Relaxed structures from a DFT study of these cases:
- MoO2Cl2 adsorbed on a full inhibitor layer of pyrrole (bound by pyrrole + OH* → C4H4N* + H2O; 2.7 per nm²) on amorphous Al2O3 with 7.2 OH per nm²
- the reaction O-H* + MoO2Cl2 → O-MoO2Cl* + HCl at a full inhibitor layer of pyrrole (bound by pyrrole + OH* → C4H4N* + H2O; 2.7 per nm²) on amorphous Al2O3 with 7.2 OH per nm²
- the reaction [C4H4N]* + MoO2Cl2 → Cl* + [C4H4N]MoO2Cl at a full inhibitor layer of pyrrole (bound by pyrrole + OH* → C4H4N* + H2O; 2.7 per nm²) on amorphous Al2O3 with 7.2 OH per nm²
- MoO2Cl2 adsorbed on a full inhibitor layer of pyrrole (bound by pyrrole + OH* → C4H4N* + H2O; 2.7 per nm²), less one molecule per cell, on amorphous Al2O3 with 7.2 OH per nm²
- the reaction [C4H4N]* + MoO2Cl2 → Cl* + [C4H4N]MoO2Cl at a full inhibitor layer of pyrrole (bound by pyrrole + OH* → C4H4N* + H2O; 2.7 per nm²), less one molecule per cell, on amorphous Al2O3 with 7.2 OH per nm²
- the reaction O-H* + MoO2Cl2 → O-MoO2Cl* + HCl at a full inhibitor layer of pyrrole (bound by pyrrole + OH* → C4H4N* + H2O; 2.7 per nm²), less one molecule per cell, on amorphous Al2O3 with 7.2 OH per nm²

They can include metastable forms and reference structures, such as a clean host or a free molecule. Learned potentials proposed many of the starting structures, and made any amorphous part.

A slab (Al36C12Cl2H23MoN3O60), relaxed in r2SCAN+rVV10 with the first 52 atoms held:
137
Lattice="10.3634 0 0 -0.0736 10.699 0 0 0 27.5" pbc="T T F"
H 0.559 4.656 6
H 9.607 0.713 6.199
H 5.632 10.403 6.731
O 0.467 5.129 6.829
O 9.748 10.666 6.761
H 9.216 6.821 7.071
O 5.081 10.394 7.52
H 5.85 3.325 7.611
H 1.074 0.032 7.696
O 8.667 6.339 7.703
O 9.895 2.857 7.856
O 7.309 9.059 7.923
O 7.394 1.112 8.008
O 5.21 2.731 8.013
O 2.407 3.369 8.13
Al 9.449 4.684 8.081
Al 1.776 5.05 8.104
O 2.843 6.349 8.106
Al 8.641 10.293 8.097
O 1.708 0.529 8.281
Al 1.059 2.227 8.485
Al 5.694 1.061 8.626
O 7.882 4.029 8.639
O 9.609 8.793 8.656
Al 8.473 2.212 8.85
Al 5.698 9.097 8.78
Al 8.071 7.672 8.858
O 3.776 9.044 9.201
Al 3.864 3.176 9.336
O 0.419 4.942 9.326
O 9.387 0.712 9.424
Al 3.141 7.388 9.432
O 4.031 1.361 9.509
O 6.329 7.542 9.528
Al 2.936 10.63 9.5
O 5.972 10.427 9.972
Al 6.879 4.149 10.114
O 0.801 2.328 10.245
O 5.134 4.168 10.174
Al 10.305 8.272 10.16
O 1.593 7.613 10.329
O 9.011 7.104 10.36
O 7.605 2.534 10.503
O 2.728 4.054 10.619
Al 0.226 0.58 10.739
O 4.096 6.629 10.674
Al 0.954 4.024 10.781
O 1.936 10.629 10.955
O 7.274 5.504 11.122
Al 5.875 6.843 11.183
O 9.971 9.604 11.252
Al 4.009 4.947 11.604
Al 5.887 10.105 11.638
Al 8.885 5.933 11.721
O 10.057 4.55 11.947
Al 8.015 1.811 12.086
Al 2.003 7.28 12.075
O 9.73 1.291 12.223
O 6.382 8.451 12.216
O 4.387 10.545 12.494
O 6.868 0.553 12.585
O 2.491 5.657 12.563
O 5.234 5.979 12.616
O 0.294 7.444 12.659
Al 2.553 10.397 12.674
O 4.506 3.584 12.784
Al 10.106 9.142 12.901
O 2.763 8.538 13.061
O 7.638 3.103 13.188
O 2.315 1.431 13.326
O 8.626 5.944 13.528
O 0.906 10.232 13.525
Al 0.394 1.218 13.735
Al 3.529 2.546 13.792
Al 6.032 3.347 13.79
Al 9.654 4.356 13.826
Al 7.1 8.496 13.905
Al 5.407 0.238 14.005
O 8.844 8.632 13.975
Al 2.269 5.404 14.293
Al 5.174 6.152 14.319
O 0.186 2.883 14.356
Al 9.966 7.028 14.414
O 5.078 1.902 14.486
O 0.569 5.499 14.516
O 2.605 3.719 14.791
O 6.656 10.007 14.806
H 1.659 3.355 14.862
O 6.018 4.706 14.902
O 3.52 6.564 14.875
O 6.504 7.159 14.85
Al 2.877 8.331 14.922
O 3.98 9.915 14.919
O 9.515 0.803 15.049
O 1.036 8.012 15.161
Al 7.611 5.626 15.346
O 8.648 4.155 15.372
Al 8.106 0.006 15.709
Al 9.261 2.53 15.758
O 8.985 6.734 15.92
H 4.098 10.044 15.873
H 0.883 8.104 16.113
O 7.659 1.657 16.29
H 8.826 7.403 16.596
H 0.424 4.824 16.922
N 2.993 8.497 16.853
H 7.057 1.978 16.972
N 8.338 9.543 17.11
H 2.598 10.608 17.087
O 7.017 5.602 17.208
N 10.28 2.788 17.314
H 0.107 9.692 17.321
H 3.219 6.46 17.445
C 0.591 3.963 17.552
H 6.324 8.983 17.594
C 2.754 9.654 17.576
C 9.554 9.272 17.71
C 3.035 7.474 17.767
C 7.367 8.929 17.871
H 10.258 0.907 18.334
C 0.307 1.903 18.291
O 6.524 3.144 18.402
C 1.409 3.818 18.663
Mo 6.911 4.754 18.704
C 9.357 8.49 18.828
C 7.958 8.278 18.934
C 2.655 9.362 18.922
C 2.833 7.967 19.044
C 1.223 2.501 19.136
H 2.044 4.584 19.083
H 10.133 8.124 19.481
Cl 8.871 4.804 19.721
H 7.438 7.752 19.72
H 2.465 10.071 19.711
H 1.687 2.043 19.996
Cl 5.303 5.652 19.97
H 2.816 7.389 19.956

A slab (Al36C12Cl2H23MoN3O60), relaxed in r2SCAN+rVV10 with the first 52 atoms held:
137
Lattice="10.3634 0 0 -0.0736 10.699 0 0 0 27.5" pbc="T T F"
H 0.559 4.656 6
H 9.607 0.713 6.199
H 5.632 10.403 6.731
O 0.467 5.129 6.829
O 9.748 10.666 6.761
H 9.216 6.821 7.071
O 5.081 10.394 7.52
H 5.85 3.325 7.611
H 1.074 0.032 7.696
O 8.667 6.339 7.703
O 9.895 2.857 7.856
O 7.309 9.059 7.923
O 7.394 1.112 8.008
O 5.21 2.731 8.013
O 2.407 3.369 8.13
Al 9.449 4.684 8.081
Al 1.776 5.05 8.104
O 2.843 6.349 8.106
Al 8.641 10.293 8.097
O 1.708 0.529 8.281
Al 1.059 2.227 8.485
Al 5.694 1.061 8.626
O 7.882 4.029 8.639
O 9.609 8.793 8.656
Al 8.473 2.212 8.85
Al 5.698 9.097 8.78
Al 8.071 7.672 8.858
O 3.776 9.044 9.201
Al 3.864 3.176 9.336
O 0.419 4.942 9.326
O 9.387 0.712 9.424
Al 3.141 7.388 9.432
O 4.031 1.361 9.509
O 6.329 7.542 9.528
Al 2.936 10.63 9.5
O 5.972 10.427 9.972
Al 6.879 4.149 10.114
O 0.801 2.328 10.245
O 5.134 4.168 10.174
Al 10.305 8.272 10.16
O 1.593 7.613 10.329
O 9.011 7.104 10.36
O 7.605 2.534 10.503
O 2.728 4.054 10.619
Al 0.226 0.58 10.739
O 4.096 6.629 10.674
Al 0.954 4.024 10.781
O 1.936 10.629 10.955
O 7.274 5.504 11.122
Al 5.875 6.843 11.183
O 9.971 9.604 11.252
Al 4.009 4.947 11.604
Al 5.884 10.108 11.636
Al 8.882 5.94 11.715
O 10.07 4.589 11.937
Al 8.017 1.817 12.09
Al 2.019 7.279 12.086
O 9.72 1.266 12.211
O 6.386 8.459 12.217
O 4.394 10.57 12.497
O 6.872 0.547 12.59
O 2.504 5.647 12.595
O 5.239 5.977 12.616
O 0.319 7.463 12.679
Al 2.567 10.415 12.665
O 4.483 3.584 12.793
Al 10.127 9.162 12.901
O 2.782 8.552 13.058
O 7.607 3.106 13.178
O 2.33 1.459 13.345
O 8.645 5.968 13.529
O 0.933 10.252 13.509
Al 0.418 1.244 13.712
Al 3.54 2.554 13.844
Al 6.018 3.374 13.784
Al 9.701 4.405 13.82
Al 7.12 8.528 13.899
Al 5.453 0.259 13.994
O 8.865 8.653 13.979
O 0.11 2.896 14.223
Al 2.292 5.407 14.334
Al 5.18 6.178 14.319
Al 9.999 7.062 14.43
O 5.103 1.911 14.506
O 0.598 5.529 14.549
O 6.521 7.184 14.834
O 6.7 10.035 14.823
O 2.878 3.82 14.95
O 6.039 4.736 14.899
O 3.534 6.606 14.882
Al 2.9 8.361 14.921
O 4.063 9.885 14.921
O 9.583 0.794 15.062
O 1.054 8.063 15.18
Al 7.641 5.659 15.291
O 8.671 4.197 15.38
Al 8.162 0.027 15.716
Al 9.313 2.56 15.663
H 2.542 3.545 15.831
O 8.993 6.778 15.928
H 4.272 9.952 15.864
H 0.893 8.171 16.129
O 7.732 1.696 16.271
H 8.729 7.507 16.503
H 6.988 2.069 16.756
H 1.187 0.89 16.883
N 3.027 8.513 16.868
N 0.222 2.78 17.042
N 8.377 9.571 17.135
C 1.267 1.912 17.218
O 7.013 5.664 17.192
H 3.083 10.639 17.197
H -0.009 4.864 17.442
H 2.79 6.457 17.36
C 0.622 3.994 17.541
H 6.38 8.857 17.466
H 0.106 9.882 17.517
C 2.997 9.658 17.642
C 2.816 7.469 17.731
C 2.328 2.555 17.839
C 7.399 8.88 17.823
C 9.558 9.399 17.834
O 6.017 3.214 17.991
H 3.265 2.114 18.144
C 1.908 3.894 18.051
H 2.462 4.675 18.547
Mo 6.62 4.686 18.541
C 7.958 8.274 18.931
C 9.336 8.6 18.933
C 2.66 7.936 19.026
C 2.782 9.34 18.969
H 10.084 8.293 19.647
Cl 8.46 4.294 19.727
H 7.426 7.696 19.671
Cl 5.062 5.713 19.752
H 2.707 10.04 19.786
H 2.471 7.334 19.902

A slab (Al36C12Cl2H23MoN3O60), relaxed in r2SCAN+rVV10 with the first 52 atoms held:
137
Lattice="10.3634 0 0 -0.0736 10.699 0 0 0 27.5" pbc="T T F"
H 0.559 4.656 6
H 9.607 0.713 6.199
H 5.632 10.403 6.731
O 0.467 5.129 6.829
O 9.748 10.666 6.761
H 9.216 6.821 7.071
O 5.081 10.394 7.52
H 5.85 3.325 7.611
H 1.074 0.032 7.696
O 8.667 6.339 7.703
O 9.895 2.857 7.856
O 7.309 9.059 7.923
O 7.394 1.112 8.008
O 5.21 2.731 8.013
O 2.407 3.369 8.13
Al 9.449 4.684 8.081
Al 1.776 5.05 8.104
O 2.843 6.349 8.106
Al 8.641 10.293 8.097
O 1.708 0.529 8.281
Al 1.059 2.227 8.485
Al 5.694 1.061 8.626
O 7.882 4.029 8.639
O 9.609 8.793 8.656
Al 8.473 2.212 8.85
Al 5.698 9.097 8.78
Al 8.071 7.672 8.858
O 3.776 9.044 9.201
Al 3.864 3.176 9.336
O 0.419 4.942 9.326
O 9.387 0.712 9.424
Al 3.141 7.388 9.432
O 4.031 1.361 9.509
O 6.329 7.542 9.528
Al 2.936 10.63 9.5
O 5.972 10.427 9.972
Al 6.879 4.149 10.114
O 0.801 2.328 10.245
O 5.134 4.168 10.174
Al 10.305 8.272 10.16
O 1.593 7.613 10.329
O 9.011 7.104 10.36
O 7.605 2.534 10.503
O 2.728 4.054 10.619
Al 0.226 0.58 10.739
O 4.096 6.629 10.674
Al 0.954 4.024 10.781
O 1.936 10.629 10.955
O 7.274 5.504 11.122
Al 5.875 6.843 11.183
O 9.971 9.604 11.252
Al 4.009 4.947 11.604
Al 5.887 10.104 11.638
Al 8.885 5.934 11.721
O 10.057 4.55 11.947
Al 8.015 1.811 12.086
Al 2.002 7.28 12.075
O 9.73 1.292 12.223
O 6.383 8.45 12.216
O 4.386 10.544 12.493
O 6.868 0.553 12.585
O 2.49 5.657 12.563
O 5.235 5.978 12.615
O 0.294 7.445 12.66
Al 2.552 10.396 12.675
O 4.506 3.584 12.785
Al 10.105 9.143 12.901
O 2.763 8.537 13.061
O 7.637 3.103 13.188
O 2.313 1.431 13.325
O 8.626 5.946 13.529
O 0.905 10.232 13.526
Al 0.393 1.218 13.734
Al 3.527 2.546 13.791
Al 6.031 3.346 13.791
Al 9.654 4.358 13.827
Al 7.099 8.494 13.906
Al 5.403 0.237 14.005
O 8.844 8.633 13.976
Al 2.27 5.403 14.292
Al 5.174 6.151 14.319
O 0.186 2.883 14.359
Al 9.967 7.028 14.416
O 5.076 1.901 14.486
O 0.57 5.5 14.516
O 2.603 3.718 14.79
O 6.651 10.005 14.804
H 1.656 3.354 14.859
O 6.017 4.705 14.904
O 3.52 6.563 14.874
O 6.503 7.157 14.851
Al 2.878 8.33 14.922
O 3.973 9.919 14.919
O 9.51 0.803 15.044
O 1.037 8.011 15.163
Al 7.61 5.627 15.345
O 8.646 4.155 15.371
Al 8.101 0.007 15.705
Al 9.256 2.53 15.756
O 8.983 6.733 15.919
H 4.088 10.051 15.874
H 0.885 8.107 16.115
O 7.651 1.659 16.282
H 8.858 7.372 16.629
H 0.442 4.809 16.924
N 2.998 8.491 16.853
H 7.062 1.978 16.976
N 8.328 9.549 17.111
H 2.571 10.594 17.091
O 7.019 5.597 17.213
N 10.263 2.784 17.32
H 0.098 9.686 17.313
H 3.255 6.456 17.44
C 0.591 3.948 17.558
H 6.313 8.998 17.6
C 2.741 9.642 17.579
C 9.546 9.263 17.701
C 3.056 7.466 17.765
C 7.357 8.935 17.871
H 10.202 0.907 18.35
C 0.267 1.897 18.307
O 6.577 3.139 18.416
C 1.397 3.796 18.679
Mo 6.938 4.755 18.713
C 9.35 8.471 18.811
C 7.95 8.268 18.924
C 2.647 9.346 18.923
C 2.847 7.953 19.043
H 2.041 4.554 19.099
C 1.184 2.486 19.158
H 10.127 8.095 19.457
Cl 8.902 4.838 19.718
H 7.43 7.741 19.709
H 2.445 10.05 19.715
H 1.633 2.026 20.024
Cl 5.318 5.624 19.982
H 2.84 7.374 19.953

A slab (Al36C12H23N3O58), relaxed in r2SCAN+rVV10 with the first 52 atoms held:
132
Lattice="10.3634 0 0 -0.0736 10.699 0 0 0 27.5" pbc="T T F"
H 0.559 4.656 6
H 9.607 0.713 6.199
H 5.632 10.403 6.731
O 0.467 5.129 6.829
O 9.748 10.666 6.761
H 9.216 6.821 7.071
O 5.081 10.394 7.52
H 5.85 3.325 7.611
H 1.074 0.032 7.696
O 8.667 6.339 7.703
O 9.895 2.857 7.856
O 7.309 9.059 7.923
O 7.394 1.112 8.008
O 5.21 2.731 8.013
O 2.407 3.369 8.13
Al 9.449 4.684 8.081
Al 1.776 5.05 8.104
O 2.843 6.349 8.106
Al 8.641 10.293 8.097
O 1.708 0.529 8.281
Al 1.059 2.227 8.485
Al 5.694 1.061 8.626
O 7.882 4.029 8.639
O 9.609 8.793 8.656
Al 8.473 2.212 8.85
Al 5.698 9.097 8.78
Al 8.071 7.672 8.858
O 3.776 9.044 9.201
Al 3.864 3.176 9.336
O 0.419 4.942 9.326
O 9.387 0.712 9.424
Al 3.141 7.388 9.432
O 4.031 1.361 9.509
O 6.329 7.542 9.528
Al 2.936 10.63 9.5
O 5.972 10.427 9.972
Al 6.879 4.149 10.114
O 0.801 2.328 10.245
O 5.134 4.168 10.174
Al 10.305 8.272 10.16
O 1.593 7.613 10.329
O 9.011 7.104 10.36
O 7.605 2.534 10.503
O 2.728 4.054 10.619
Al 0.226 0.58 10.739
O 4.096 6.629 10.674
Al 0.954 4.024 10.781
O 1.936 10.629 10.955
O 7.274 5.504 11.122
Al 5.875 6.843 11.183
O 9.971 9.604 11.252
Al 4.009 4.947 11.604
Al 5.881 10.11 11.638
Al 8.884 5.937 11.696
O 10.08 4.6 11.937
Al 8 1.815 12.093
Al 2.011 7.285 12.097
O 9.709 1.275 12.199
O 6.384 8.459 12.213
O 4.388 10.558 12.496
O 6.872 0.535 12.599
O 2.493 5.646 12.591
O 5.244 5.968 12.616
O 0.321 7.479 12.71
Al 2.559 10.412 12.682
O 4.47 3.594 12.802
Al 10.112 9.171 12.905
O 2.774 8.55 13.079
O 7.557 3.108 13.157
O 2.314 1.466 13.315
O 8.655 5.982 13.498
O 0.914 10.261 13.52
Al 0.403 1.255 13.696
Al 3.512 2.561 13.838
Al 5.991 3.369 13.8
Al 9.763 4.424 13.808
Al 7.109 8.551 13.898
Al 5.402 0.258 14.01
O 8.856 8.659 13.994
O 0.14 2.91 14.211
Al 2.291 5.407 14.333
Al 5.16 6.179 14.317
O 5.073 1.917 14.509
Al 10.003 7.103 14.486
O 0.6 5.566 14.563
O 6.519 7.176 14.795
O 6.65 10.035 14.836
O 2.867 3.827 14.943
O 6.049 4.749 14.924
O 3.524 6.604 14.859
O 3.935 9.988 14.923
O 9.511 0.834 15.008
Al 2.894 8.357 14.954
Al 7.668 5.653 15.066
O 8.663 4.199 15.306
O 1.049 8.094 15.253
Al 9.296 2.58 15.641
Al 8.113 0.064 15.715
H 2.545 3.527 15.833
O 8.902 6.719 15.917
H 4.043 10.136 15.879
H 0.877 8.247 16.197
O 7.689 1.743 16.256
H 1.306 1.01 16.623
H 8.646 7.329 16.628
H 7.022 2.091 16.849
N 3.204 8.423 16.868
N 0.194 2.78 17.02
C 1.32 1.998 17.058
N 8.42 9.638 17.118
H 3.854 6.433 17.277
H 2.656 10.459 17.306
H 0.124 10.121 17.411
H 6.527 8.681 17.472
C 0.521 3.977 17.607
H 10.166 4.781 17.648
C 2.357 2.682 17.671
C 3.661 7.414 17.679
C 7.571 8.748 17.746
C 3.062 9.532 17.683
C 9.664 9.487 17.699
H 3.342 2.292 17.889
C 1.836 3.958 18.028
H 2.349 4.754 18.546
C 8.275 8.036 18.697
C 9.614 8.508 18.666
C 3.805 7.866 18.977
C 3.42 9.224 18.981
H 7.867 7.276 19.345
H 0.076 8.185 19.281
H 4.15 7.286 19.818
H 3.39 9.896 19.824

A slab (Al36C12Cl2H23MoN3O60), relaxed in r2SCAN+rVV10 with the first 52 atoms held:
137
Lattice="10.3634 0 0 -0.0736 10.699 0 0 0 27.5" pbc="T T F"
H 0.559 4.656 6
H 9.607 0.713 6.199
H 5.632 10.403 6.731
O 0.467 5.129 6.829
O 9.748 10.666 6.761
H 9.216 6.821 7.071
O 5.081 10.394 7.52
H 5.85 3.325 7.611
H 1.074 0.032 7.696
O 8.667 6.339 7.703
O 9.895 2.857 7.856
O 7.309 9.059 7.923
O 7.394 1.112 8.008
O 5.21 2.731 8.013
O 2.407 3.369 8.13
Al 9.449 4.684 8.081
Al 1.776 5.05 8.104
O 2.843 6.349 8.106
Al 8.641 10.293 8.097
O 1.708 0.529 8.281
Al 1.059 2.227 8.485
Al 5.694 1.061 8.626
O 7.882 4.029 8.639
O 9.609 8.793 8.656
Al 8.473 2.212 8.85
Al 5.698 9.097 8.78
Al 8.071 7.672 8.858
O 3.776 9.044 9.201
Al 3.864 3.176 9.336
O 0.419 4.942 9.326
O 9.387 0.712 9.424
Al 3.141 7.388 9.432
O 4.031 1.361 9.509
O 6.329 7.542 9.528
Al 2.936 10.63 9.5
O 5.972 10.427 9.972
Al 6.879 4.149 10.114
O 0.801 2.328 10.245
O 5.134 4.168 10.174
Al 10.305 8.272 10.16
O 1.593 7.613 10.329
O 9.011 7.104 10.36
O 7.605 2.534 10.503
O 2.728 4.054 10.619
Al 0.226 0.58 10.739
O 4.096 6.629 10.674
Al 0.954 4.024 10.781
O 1.936 10.629 10.955
O 7.274 5.504 11.122
Al 5.875 6.843 11.183
O 9.971 9.604 11.252
Al 4.009 4.947 11.604
Al 5.879 10.1 11.637
Al 8.884 5.937 11.699
O 10.061 4.574 11.92
Al 7.984 1.821 12.09
Al 2.005 7.283 12.089
O 9.693 1.278 12.217
O 6.4 8.443 12.199
O 4.381 10.521 12.498
O 6.853 0.553 12.58
O 2.491 5.65 12.568
O 5.242 5.972 12.619
O 0.303 7.443 12.676
Al 2.542 10.406 12.694
O 4.461 3.603 12.808
Al 10.112 9.136 12.9
O 7.577 3.137 13.141
O 2.721 8.56 13.09
O 2.323 1.419 13.347
O 8.649 5.937 13.508
O 0.842 10.271 13.575
Al 0.347 1.257 13.718
Al 3.512 2.547 13.835
Al 5.997 3.35 13.782
Al 9.738 4.368 13.764
Al 7.126 8.491 13.882
Al 5.409 0.226 14.008
O 8.871 8.606 13.989
O 0.265 2.925 14.206
Al 2.298 5.391 14.303
Al 5.182 6.151 14.328
O 5.08 1.897 14.464
O 0.599 5.523 14.525
Al 10.004 7.056 14.474
O 3.535 6.581 14.849
O 6.543 7.139 14.814
O 6.692 9.984 14.761
O 2.823 3.798 14.927
O 6.08 4.717 14.909
O 4.006 9.908 14.938
Al 2.899 8.329 14.969
Al 7.692 5.593 15.099
O 9.377 1.06 15.194
O 1.056 8.033 15.231
O 8.736 4.139 15.326
H 2.164 3.498 15.617
Al 8.034 0.056 15.762
Al 9.726 2.769 15.854
O 8.931 6.665 15.927
H 4.198 10.004 15.888
H 0.843 8.251 16.157
O 6.789 1.092 16.633
H 8.712 7.265 16.663
N 0.933 3.181 16.877
N 3.17 8.409 16.886
H 0.303 10.226 17.034
N 8.613 9.648 17.081
H 1.718 1.229 17.244
H 0.511 5.253 17.234
H 3.411 6.334 17.342
H 3.041 10.522 17.282
O 8.876 2.494 17.516
C 9.933 9.569 17.472
C 1.687 2.255 17.573
C 1.026 4.369 17.585
C 3.386 7.342 17.723
H 6.841 8.63 17.738
C 3.222 9.537 17.687
O 6.294 3.599 17.799
C 7.912 8.737 17.845
Mo 7.212 2.202 17.964
C 10.078 8.614 18.454
C 2.269 2.839 18.673
C 1.847 4.193 18.682
C 8.783 8.081 18.693
H 0.639 8.351 18.948
C 3.572 7.778 19.021
C 3.469 9.186 18.998
H 9.939 4.219 19.323
H 2.92 2.356 19.385
H 2.132 4.96 19.385
H 8.518 7.314 19.404
H 3.554 9.864 19.834
Cl 6.865 1.17 19.932
H 3.774 7.155 19.878
Cl 8.855 4.315 20.051

A slab (Al36C12ClH22MoN3O60), relaxed in r2SCAN+rVV10 with the first 52 atoms held:
135
Lattice="10.3634 0 0 -0.0736 10.699 0 0 0 27.5" pbc="T T F"
H 0.559 4.656 6
H 9.607 0.713 6.199
H 5.632 10.403 6.731
O 0.467 5.129 6.829
O 9.748 10.666 6.761
H 9.216 6.821 7.071
O 5.081 10.394 7.52
H 5.85 3.325 7.611
H 1.074 0.032 7.696
O 8.667 6.339 7.703
O 9.895 2.857 7.856
O 7.309 9.059 7.923
O 7.394 1.112 8.008
O 5.21 2.731 8.013
O 2.407 3.369 8.13
Al 9.449 4.684 8.081
Al 1.776 5.05 8.104
O 2.843 6.349 8.106
Al 8.641 10.293 8.097
O 1.708 0.529 8.281
Al 1.059 2.227 8.485
Al 5.694 1.061 8.626
O 7.882 4.029 8.639
O 9.609 8.793 8.656
Al 8.473 2.212 8.85
Al 5.698 9.097 8.78
Al 8.071 7.672 8.858
O 3.776 9.044 9.201
Al 3.864 3.176 9.336
O 0.419 4.942 9.326
O 9.387 0.712 9.424
Al 3.141 7.388 9.432
O 4.031 1.361 9.509
O 6.329 7.542 9.528
Al 2.936 10.63 9.5
O 5.972 10.427 9.972
Al 6.879 4.149 10.114
O 0.801 2.328 10.245
O 5.134 4.168 10.174
Al 10.305 8.272 10.16
O 1.593 7.613 10.329
O 9.011 7.104 10.36
O 7.605 2.534 10.503
O 2.728 4.054 10.619
Al 0.226 0.58 10.739
O 4.096 6.629 10.674
Al 0.954 4.024 10.781
O 1.936 10.629 10.955
O 7.274 5.504 11.122
Al 5.875 6.843 11.183
O 9.971 9.604 11.252
Al 4.009 4.947 11.604
Al 5.883 10.106 11.642
Al 8.883 5.935 11.699
O 10.065 4.579 11.925
Al 7.987 1.821 12.092
Al 2.003 7.291 12.09
O 9.697 1.281 12.217
O 6.398 8.441 12.195
O 4.382 10.51 12.513
O 6.867 0.547 12.584
O 2.479 5.652 12.553
O 5.244 5.966 12.614
O 0.306 7.46 12.697
Al 2.537 10.406 12.698
O 4.473 3.596 12.79
Al 10.104 9.15 12.906
O 7.583 3.138 13.143
O 2.721 8.562 13.099
O 2.314 1.434 13.309
O 8.654 5.945 13.508
O 0.839 10.28 13.585
Al 0.358 1.272 13.711
Al 3.515 2.543 13.811
Al 5.999 3.345 13.775
Al 9.743 4.377 13.773
Al 7.118 8.489 13.876
Al 5.373 0.217 14.035
O 8.862 8.627 13.999
O 0.259 2.931 14.215
Al 2.291 5.401 14.286
Al 5.184 6.14 14.321
O 5.075 1.897 14.455
O 0.6 5.536 14.542
Al 10.008 7.07 14.488
O 3.536 6.577 14.813
O 6.541 7.133 14.806
O 6.65 9.965 14.767
O 2.841 3.817 14.877
O 6.085 4.711 14.908
Al 2.904 8.315 14.98
O 3.917 9.961 14.97
Al 7.695 5.599 15.095
O 9.349 1.065 15.207
O 8.743 4.149 15.331
O 1.06 8.057 15.261
H 2.235 3.474 15.577
Al 8.01 0.047 15.743
Al 9.713 2.76 15.868
O 8.922 6.681 15.931
H 4.04 10.107 15.926
H 0.87 8.214 16.203
H 1.787 0.945 16.3
O 6.788 1.134 16.584
H 8.667 7.301 16.636
N 0.977 2.849 16.845
C 1.917 1.838 16.897
N 3.264 8.278 16.881
N 8.523 9.645 17.097
H 4.014 6.289 17.157
H 0.21 10.242 17.21
H 2.674 10.263 17.466
O 8.801 2.682 17.565
C 3.833 7.253 17.603
H 6.708 8.621 17.633
C 9.813 9.573 17.582
C 1.408 3.833 17.709
C 2.933 2.186 17.767
H 0.827 4.734 17.845
C 7.769 8.736 17.813
C 3.166 9.347 17.754
Mo 7.155 2.239 17.932
O 6.176 3.606 17.855
H 3.793 1.583 18.017
C 2.609 3.464 18.278
C 9.886 8.624 18.578
C 8.578 8.091 18.726
C 4.09 7.661 18.897
H 3.189 4.05 18.974
C 3.661 9.002 18.996
H 0.406 8.367 19.142
H 8.261 7.332 19.425
H 4.536 7.058 19.673
Cl 6.948 1.238 19.931
H 3.69 9.639 19.867
